Relaxed surfaces of SiBeP2 (Pca21)

Miller indices refer to the conventional cell with roughly a = 6.2 Å, b = 7.2 Å, c = 11.9 Å. A slab's termination, or an adsorbate's site, needn't be the most stable one. Unless it was free, the lattice is the bulk crystal's, which may come from another functional.

A (010) slab (16 Be, 32 P and 16 Si atoms), relaxed in r2SCAN:
64
Lattice="6.2384 0 0 0 11.8544 0 0 0 26.4456" pbc="T T F"
P 4.823 0.728 6.636
P 4.535 6.655 6.636
P 0.498 3.729 6.862
P 2.622 9.656 6.862
Be 4.865 2.729 7.24
Be 4.493 8.656 7.24
Si 0.115 5.827 7.363
Si 3.004 11.754 7.363
Be 5.669 0.032 8.594
Be 3.688 5.959 8.594
P 1.492 0.75 8.745
Si 1.553 3.008 8.7
P 3.666 3.767 8.652
P 1.627 6.677 8.745
Si 1.566 8.935 8.7
P 5.691 9.694 8.652
P 4.651 0.734 10.433
P 4.706 6.662 10.433
Be 2.59 0.032 10.534
Si 4.686 2.988 10.516
Be 0.53 5.959 10.534
Si 4.671 8.916 10.516
P 0.558 3.768 10.581
P 2.561 9.695 10.581
Si 5.699 0.038 12.307
P 1.576 0.828 12.281
Be 1.567 2.994 12.331
Si 3.658 5.965 12.307
P 1.544 6.755 12.281
Be 1.553 8.921 12.331
P 3.624 3.697 12.364
P 5.734 9.624 12.364
Si 2.58 0.038 14.139
Be 4.686 2.994 14.115
P 0.505 3.697 14.082
Si 0.539 5.965 14.139
Be 4.672 8.921 14.115
P 2.614 9.624 14.082
P 4.695 0.828 14.164
P 4.663 6.755 14.164
Be 5.709 0.032 15.911
Si 1.567 2.988 15.929
P 3.678 3.768 15.865
Be 3.649 5.959 15.911
Si 1.552 8.916 15.929
P 5.68 9.695 15.865
P 1.532 0.734 16.013
P 1.587 6.662 16.013
P 4.611 0.75 17.701
Si 4.672 3.008 17.746
P 4.747 6.677 17.701
Si 4.685 8.935 17.746
P 0.547 3.767 17.794
P 2.572 9.694 17.794
Be 2.55 0.032 17.852
Be 0.569 5.959 17.852
Si 3.234 5.827 19.083
Si 6.123 11.754 19.083
Be 1.745 2.729 19.205
Be 1.374 8.656 19.205
P 3.617 3.729 19.584
P 5.741 9.656 19.584
P 1.704 0.728 19.809
P 1.415 6.655 19.809

A (010) slab (16 Be, 32 P and 16 Si atoms), relaxed in r2SCAN:
64
Lattice="6.2384 0 0 0 11.8544 0 0 0 26.4639" pbc="T T F"
P 4.774 0.716 6.774
P 0.593 3.797 6.76
P 4.584 6.643 6.774
P 2.527 9.725 6.76
Si 5.021 2.851 7.318
Be 0.218 5.778 7.33
Si 4.336 8.778 7.318
Be 2.901 11.705 7.33
Be 1.485 2.994 8.65
Be 1.635 8.921 8.65
Si 5.704 0.019 8.681
P 1.582 0.829 8.681
P 3.548 3.684 8.74
Si 3.653 5.946 8.681
P 1.537 6.756 8.681
P 5.809 9.611 8.74
Si 2.601 0.037 10.538
Be 4.663 2.971 10.526
P 0.488 3.691 10.471
Si 0.518 5.964 10.538
Be 4.695 8.899 10.526
P 2.631 9.619 10.471
P 4.723 0.806 10.566
P 4.635 6.733 10.566
Be 5.728 0.018 12.319
Si 1.542 2.977 12.33
P 3.65 3.756 12.277
Be 3.63 5.945 12.319
Si 1.577 8.904 12.33
P 5.708 9.683 12.277
P 1.532 0.724 12.394
P 1.587 6.651 12.394
Be 2.609 0.018 14.145
P 4.651 0.724 14.07
Si 4.661 2.977 14.134
Be 0.51 5.945 14.145
P 4.707 6.651 14.07
Si 4.696 8.904 14.134
P 0.53 3.756 14.187
P 2.589 9.683 14.187
Si 5.721 0.037 15.926
P 1.603 0.806 15.898
Be 1.544 2.971 15.938
Si 3.637 5.964 15.926
P 1.516 6.733 15.898
Be 1.575 8.899 15.938
P 3.607 3.691 15.993
P 5.751 9.619 15.993
P 0.429 3.684 17.724
P 2.69 9.611 17.724
Si 2.585 0.019 17.783
P 4.701 0.829 17.783
Be 4.604 2.994 17.814
Si 0.534 5.946 17.783
P 4.657 6.756 17.783
Be 4.754 8.921 17.814
Si 1.902 2.851 19.146
Be 3.338 5.778 19.133
Si 1.217 8.778 19.146
Be 6.02 11.705 19.133
P 1.655 0.716 19.69
P 3.712 3.797 19.704
P 1.465 6.643 19.69
P 5.646 9.725 19.704

A (110) slab (24 Be, 48 P and 24 Si atoms), relaxed in r2SCAN:
96
Lattice="9.542 0 0 0 11.8544 0 0 0 27.4817" pbc="T T F"
P 1.726 2.17 6.777
P 3.654 5.169 7.097
P 3.887 11.106 7.059
Be 2.032 0.192 7.291
Be 3.424 3.084 7.563
P 5.777 8.099 7.615
Be 3.888 9.119 7.641
P 7.825 2.194 7.886
Si 5.372 6.023 8.118
Si 0.374 2.939 8.335
P 0.225 5.198 8.267
Be 7.96 0.196 8.446
P 0.359 11.177 8.366
Si 2.282 5.809 8.786
P 2.411 8.104 8.789
Si 0.461 9.038 8.869
Si 4.412 11.797 9.063
P 4.428 2.215 9.2
Si 6.538 2.87 9.561
Si 6.476 8.883 9.592
P 6.51 11.122 9.638
P 6.57 5.134 9.705
Be 8.617 5.84 9.959
P 8.514 8.031 10.075
Si 1.088 0.043 10.447
P 1.048 2.289 10.438
Be 3.086 2.937 10.776
P 3.128 5.113 10.777
Be 3.083 8.905 10.808
P 3.135 11.058 10.819
Be 5.112 5.902 11.183
P 5.074 8.096 11.169
P 7.24 2.158 11.593
Be 7.18 11.833 11.599
P 9.211 5.097 11.914
Be 9.229 2.931 11.978
Be 9.248 8.887 12.008
P 9.182 11.047 11.962
P 1.714 8.159 12.321
Si 1.728 5.882 12.36
P 3.757 2.168 12.694
Be 3.772 11.837 12.746
Si 5.818 2.943 13.137
P 5.754 5.2 13.139
P 5.796 11.129 13.097
Si 5.801 8.879 13.156
Si 7.861 5.896 13.531
P 7.9 8.165 13.541
P 0.333 2.237 13.941
Si 0.372 11.823 13.951
Si 2.432 2.952 14.326
Si 2.415 8.87 14.345
P 2.479 11.127 14.342
P 2.437 5.202 14.385
Be 4.461 5.909 14.736
P 4.476 8.095 14.788
Si 6.505 11.81 15.122
P 6.519 2.231 15.161
Be 8.527 2.96 15.473
P 8.593 5.12 15.52
Be 8.546 8.858 15.504
P 8.564 11.024 15.568
Be 1.053 5.905 15.883
P 0.993 8.086 15.889
P 3.159 2.169 16.312
Be 3.121 11.829 16.298
Be 5.15 2.978 16.673
P 5.098 5.131 16.663
Be 5.147 8.864 16.706
P 5.105 11.04 16.705
Si 7.145 5.97 17.035
P 7.185 8.216 17.043
P 9.261 2.103 17.407
Be 9.158 11.767 17.523
P 1.723 5.195 17.844
P 1.663 11.061 17.777
Si 1.757 2.955 17.889
Si 1.695 8.797 17.92
P 3.805 8.142 18.282
Si 3.821 5.869 18.419
Si 7.772 3.11 18.613
P 5.822 2.177 18.693
Si 5.951 11.736 18.695
Be 0.273 6.123 19.035
P 7.874 5.249 19.116
Si 7.859 8.866 19.147
P 8.008 11.126 19.215
Si 2.861 0.096 19.363
P 0.408 8.122 19.596
Be 4.345 3.192 19.84
P 2.456 2.172 19.867
Be 4.809 9.011 19.918
Be 6.201 6.119 20.19
P 4.346 5.179 20.423
P 4.579 11.096 20.384
P 6.507 8.097 20.705

A (320) slab (48 Be, 96 P and 48 Si atoms), relaxed in r2SCAN:
192
Lattice="11.8544 0 0 0 24.9971 0 0 0 24.6409" pbc="T T F"
P 11.102 4.59 6.697
P 5.149 23.569 6.706
P 2.118 0.529 6.826
P 5.167 4.818 6.782
P 2.16 6.764 6.835
P 11.151 23.308 6.776
P 8.102 2.624 6.887
P 8.095 21.283 6.856
Be 9.113 4.488 7.277
Be 3.086 4.96 7.276
Be 0.182 6.375 7.291
Si 9.045 23.183 7.305
Be 0.083 0.183 7.382
Si 6.059 21.733 7.437
Si 3.059 23.651 7.387
Si 6.032 2.95 7.452
P 11.122 13.974 8.515
P 8.176 18.181 8.527
Si 11.777 3.699 8.57
Si 2.936 7.805 8.621
P 5.196 7.96 8.578
P 2.188 9.944 8.563
P 5.162 14.134 8.559
P 2.184 16.117 8.588
P 11.088 20.132 8.587
P 11.098 1.524 8.741
Si 2.871 1.554 8.709
Si 8.861 1.558 8.707
P 2.2 3.673 8.69
P 8.103 5.721 8.676
Si 5.809 5.846 8.715
P 11.171 7.812 8.663
P 8.129 11.99 8.684
P 5.124 20.206 8.728
Be 8.949 20.179 8.742
Si 11.66 22.206 8.724
P 2.122 22.259 8.749
Be 5.885 24.424 8.706
P 5.132 1.46 8.783
P 8.05 24.45 8.796
Si 9.033 7.622 9.145
Be 0.191 9.708 9.11
Be 9.111 13.882 9.073
Be 3.091 14.293 9.086
Be 0.162 15.801 9.089
Be 6.217 18.358 9.073
Be 3.07 20.438 9.076
Si 6.049 12.262 9.234
Si 11.779 13.092 10.394
Si 2.896 17.076 10.405
Si 8.851 17.247 10.398
P 11.115 17.209 10.44
Be 11.777 19.279 10.432
P 2.144 0.437 10.525
Be 11.808 0.492 10.531
Be 5.889 2.612 10.532
P 8.077 2.653 10.505
P 5.108 4.631 10.498
P 11.052 4.621 10.533
Be 2.94 4.674 10.524
Be 8.896 4.678 10.537
Be 5.834 8.745 10.483
Si 2.875 10.878 10.458
Si 8.875 10.947 10.521
P 2.207 13.02 10.523
Si 5.924 15.096 10.457
P 8.173 15.1 10.513
P 5.169 17.215 10.521
P 2.128 19.217 10.48
P 8.175 21.349 10.479
Be 2.933 23.415 10.535
P 5.098 23.424 10.478
P 11.021 23.472 10.513
Si 0.041 6.707 10.571
P 2.288 6.74 10.552
P 8.027 8.849 10.608
P 5.138 10.814 10.584
P 11.119 10.91 10.556
Si 5.924 21.328 10.606
Be 8.862 23.391 10.585
P 11.106 1.608 12.243
Si 2.929 1.568 12.314
P 5.184 1.621 12.329
Si 8.852 1.585 12.326
P 2.177 3.672 12.283
Be 11.849 3.659 12.306
Si 5.872 5.697 12.34
P 8.155 5.705 12.278
Be 2.945 7.757 12.336
P 5.11 7.812 12.291
P 11.046 7.814 12.349
P 2.162 9.802 12.313
Be 11.832 9.859 12.335
Be 5.905 11.967 12.306
P 8.089 12.024 12.328
P 5.119 14.012 12.292
Be 2.951 14.081 12.276
Be 8.872 14.069 12.305
Si 11.799 16.129 12.301
Be 5.922 18.166 12.335
Si 2.925 20.241 12.315
P 11.111 20.204 12.312
Si 8.856 20.257 12.326
Si 11.788 22.343 12.3
P 2.209 22.383 12.3
P 8.136 24.439 12.34
Si 5.861 24.479 12.341
Be 8.878 7.744 12.365
P 11.037 14.014 12.35
P 2.228 16.121 12.363
P 8.104 18.153 12.358
P 5.179 20.218 12.398
Si 11.851 0.497 14.035
P 2.1 12.977 14.033
P 11.097 4.61 14.12
P 2.246 6.725 14.128
P 8.134 8.806 14.117
Si 2.947 10.879 14.12
P 5.192 10.916 14.085
P 11.065 11.011 14.056
Si 5.968 15.119 14.07
P 8.216 15.085 14.089
Be 2.968 17.148 14.104
P 5.125 17.204 14.108
Be 8.867 17.151 14.117
P 11.035 17.194 14.142
P 2.15 19.172 14.136
Be 11.816 19.214 14.109
Be 5.881 21.334 14.109
P 8.072 21.389 14.116
Be 2.935 23.431 14.056
P 5.094 23.351 14.128
Be 8.861 23.408 14.106
P 2.248 0.477 14.162
Be 5.85 2.547 14.208
P 8.055 2.608 14.161
Si 2.924 4.579 14.243
P 5.188 4.616 14.2
Si 8.823 4.749 14.236
Si 11.851 6.73 14.184
Si 5.852 8.734 14.246
Si 8.802 10.947 14.183
Be 11.761 13.08 14.158
P 11.025 23.398 14.163
Si 0.121 9.563 15.407
Be 6.118 12.118 15.531
Si 3.106 14.203 15.496
Be 8.998 1.387 15.565
Be 0.289 3.468 15.568
Be 6.089 6.024 15.552
Be 9.018 7.533 15.555
Be 3.184 7.943 15.568
P 2.123 22.372 15.844
Be 3.022 1.647 15.899
P 11.051 1.619 15.912
Si 11.736 15.979 15.926
Si 2.934 20.268 15.934
P 5.171 20.301 15.9
Si 8.798 20.272 15.932
P 11.059 20.366 15.858
Be 11.812 22.399 15.935
Si 5.733 24.617 15.917
P 8.049 24.563 15.892
P 2.202 9.835 15.957
P 5.244 14.013 15.978
Si 8.864 14.021 16.02
P 2.175 16.104 15.965
P 8.127 18.153 15.95
P 5.161 1.693 16.053
P 2.249 3.645 16.114
P 8.111 5.708 16.053
P 11.089 7.691 16.082
P 5.194 7.851 16.126
P 8.115 11.882 16.078
P 11.124 13.865 16.063
Si 5.85 18.126 16.071
Si 0.132 0.093 17.204
Si 0.105 18.876 17.189
Be 6.109 15.451 17.349
Be 6.01 21.643 17.259
Si 8.986 23.172 17.254
Si 3.118 23.639 17.336
Be 9.014 16.866 17.365
Be 3.186 17.337 17.364
P 2.168 0.543 17.785
P 8.087 15.061 17.806
P 2.175 19.201 17.753
P 8.045 21.296 17.815
P 11.095 17.008 17.859
P 5.174 17.235 17.944
P 11.076 23.254 17.935
P 5.223 23.515 17.865

A (100) slab (16 Be, 32 P and 16 Si atoms), relaxed in r2SCAN:
64
Lattice="7.2202 0 0 0 11.8544 0 0 0 25.1853" pbc="T T F"
P 2.675 8.187 6.68
P 6.376 8.238 6.89
Si 6.311 6.189 7.336
Be 2.673 6.256 7.274
P 0.955 11.143 7.728
Si 4.399 8.918 7.815
Be 1.038 8.98 7.828
P 4.464 11.153 7.778
P 0.958 5.132 7.87
P 4.424 5.18 7.856
Si 4.543 3.041 8.339
Be 0.897 3.08 8.296
Si 6.37 11.607 8.848
P 2.659 2.079 8.928
P 6.389 2.094 8.937
Be 2.674 11.67 8.89
Be 4.521 5.946 10.043
P 4.567 8.11 9.98
P 0.866 8.198 9.953
Si 0.923 5.953 10.058
Be 6.314 2.942 11.05
P 6.281 5.104 11.002
Si 2.727 8.856 11.024
Be 6.316 8.857 11.027
P 2.769 11.105 10.994
Si 2.702 2.924 11.066
P 2.777 5.182 11.068
P 6.25 11.016 11.051
P 4.562 2.142 12.042
Si 0.893 11.773 12.033
P 0.842 2.196 12.086
Be 4.515 11.806 12.052
Be 2.706 5.879 13.133
P 2.658 8.07 13.144
P 6.378 8.123 13.099
Si 6.327 5.846 13.152
P 0.97 5.089 14.135
Be 0.906 8.869 14.136
Si 4.519 8.851 14.119
P 4.443 11.109 14.117
Be 0.904 2.93 14.159
Si 4.493 2.929 14.161
P 4.451 5.178 14.191
P 0.94 11.032 14.184
Be 2.699 0.019 15.143
Si 6.297 0.026 15.127
P 2.653 2.183 15.205
P 6.354 2.271 15.232
P 0.831 8.021 16.248
Si 0.85 5.68 16.337
Be 4.547 5.743 16.296
P 4.561 8.007 16.258
Si 2.677 8.969 16.847
Be 6.324 9.007 16.889
P 2.797 11.107 17.33
P 6.262 11.059 17.316
Si 2.822 2.99 17.371
Be 6.182 3.053 17.357
P 2.756 5.226 17.407
P 6.265 5.216 17.457
Si 0.909 0.261 17.849
Be 4.547 0.329 17.911
P 0.845 2.31 18.295
P 4.546 2.26 18.506
